Relaxed crystal structures

Sc4ZrN4 (C2/m), relaxed in r2SCAN:
{"group": "C2/m", "cell": {"a": 10.657, "b": 3.211, "c": 7.869, "beta": 119.89}, "sites": [["Zr", "2a", 0, 0, 0], ["Sc", "4i", 0.2031, 0, 0.8086], ["Sc", "4i", 0.3914, 0, 0.6078], ["N", "4i", 0.2021, 0, 0.3034], ["N", "4i", 0.3997, 0, 0.1012]]}

Sc4ZrN4 (C2/m), relaxed in revTPSS:
{"group": "C2/m", "cell": {"a": 10.647, "b": 3.208, "c": 7.864, "beta": 119.83}, "sites": [["Zr", "2a", 0, 0, 0], ["Sc", "4i", 0.2033, 0, 0.8085], ["Sc", "4i", 0.3921, 0, 0.6078], ["N", "4i", 0.2025, 0, 0.304], ["N", "4i", 0.3994, 0, 0.1018]]}

Lu4ZrN4 (C2/m), relaxed in r2SCAN:
{"group": "C2/m", "cell": {"a": 11.07, "b": 3.329, "c": 8.184, "beta": 119.84}, "sites": [["Zr", "2a", 0, 0, 0], ["Lu", "4i", 0.2034, 0, 0.8087], ["Lu", "4i", 0.3943, 0, 0.61], ["N", "4i", 0.1982, 0, 0.2982], ["N", "4i", 0.4014, 0, 0.0964]]}

Sc4ZrN4 (R-3m), relaxed in r2SCAN:
{"group": "R-3m", "cell": {"a": 3.214, "c": 39.435}, "sites": [["Zr", "3a", 0, 0, 0], ["Sc", "6c", 0, 0, 0.2041], ["Sc", "6c", 0, 0, 0.3992], ["N", "6c", 0, 0, 0.1006], ["N", "6c", 0, 0, 0.3]]}

Sc4ZrN4 (C2/m), relaxed in r2SCAN:
{"group": "C2/m", "cell": {"a": 5.549, "b": 9.611, "c": 13.226, "beta": 98}, "sites": [["Zr", "2a", 0, 0, 0], ["Zr", "4g", 0, 0.3217, 0], ["Sc", "4i", 0.3863, 0, 0.2052], ["Sc", "8j", 0.4107, 0.3257, 0.2042], ["Sc", "4i", 0.8138, 0, 0.3957], ["Sc", "8j", 0.7919, 0.326, 0.3989], ["N", "8j", 0.7024, 0.3328, 0.1031], ["N", "4i", 0.1018, 0, 0.3023], ["N", "8j", 0.1019, 0.334, 0.3017], ["N", "4h", 0, 0.1673, 0.5]]}

Yb4ZrN4 (C2/m), relaxed in r2SCAN:
{"group": "C2/m", "cell": {"a": 11.306, "b": 3.359, "c": 8.376, "beta": 120.11}, "sites": [["Zr", "2a", 0, 0, 0], ["Yb", "4i", 0.2029, 0, 0.8081], ["Yb", "4i", 0.3934, 0, 0.6114], ["N", "4i", 0.1935, 0, 0.2896], ["N", "4i", 0.4071, 0, 0.0924]]}

Eu4ZrN4 (C2/m), relaxed in r2SCAN:
{"group": "C2/m", "cell": {"a": 11.805, "b": 3.464, "c": 8.821, "beta": 120.35}, "sites": [["Zr", "2a", 0, 0, 0], ["Eu", "4i", 0.2059, 0, 0.8113], ["Eu", "4i", 0.3966, 0, 0.6178], ["N", "4i", 0.1826, 0, 0.274], ["N", "4i", 0.4113, 0, 0.0846]]}

Yb4ZrN4 (R-3m), relaxed in r2SCAN:
{"group": "R-3m", "cell": {"a": 3.363, "c": 42.92}, "sites": [["Zr", "3a", 0, 0, 0], ["Yb", "6c", 0, 0, 0.2076], ["Yb", "6c", 0, 0, 0.3963], ["N", "6c", 0, 0, 0.0972], ["N", "6c", 0, 0, 0.3044]]}

Yb4ZrN4 (P2/m), relaxed in r2SCAN:
{"group": "P2/m", "cell": {"a": 5.834, "b": 3.356, "c": 14.1, "beta": 97.31}, "sites": [["Zr", "1a", 0, 0, 0], ["Zr", "1e", 0.5, 0.5, 0], ["Yb", "2m", 0.4042, 0, 0.1963], ["Yb", "2n", 0.881, 0.5, 0.1894], ["Yb", "2m", 0.7962, 0, 0.4003], ["Yb", "2n", 0.3115, 0.5, 0.4059], ["N", "2m", 0.6942, 0, 0.0897], ["N", "2n", 0.194, 0.5, 0.0891], ["N", "2n", 0.5987, 0.5, 0.2959], ["N", "1g", 0.5, 0, 0.5], ["N", "1f", 0, 0.5, 0.5]]}

Eu4ZrN4 (R-3m), relaxed in r2SCAN:
{"group": "R-3m", "cell": {"a": 3.456, "c": 46.401}, "sites": [["Zr", "3a", 0, 0, 0], ["Eu", "6c", 0, 0, 0.2104], ["Eu", "6c", 0, 0, 0.394], ["N", "6c", 0, 0, 0.0952], ["N", "6c", 0, 0, 0.3076]]}

Eu4ZrN4 (C2/c), relaxed in r2SCAN:
{"group": "C2/c", "cell": {"a": 6.13, "b": 17.796, "c": 6.066, "beta": 109.69}, "sites": [["Zr", "4e", 0, 0.0518, 0.25], ["Eu", "4e", 0, 0.2475, 0.25], ["Eu", "4e", 0, 0.4501, 0.25], ["Eu", "4e", 0, 0.6381, 0.25], ["Eu", "4e", 0, 0.8604, 0.25], ["N", "8f", 0.222, 0.0455, 0.005], ["N", "8f", 0.2268, 0.14, 0.4725]]}
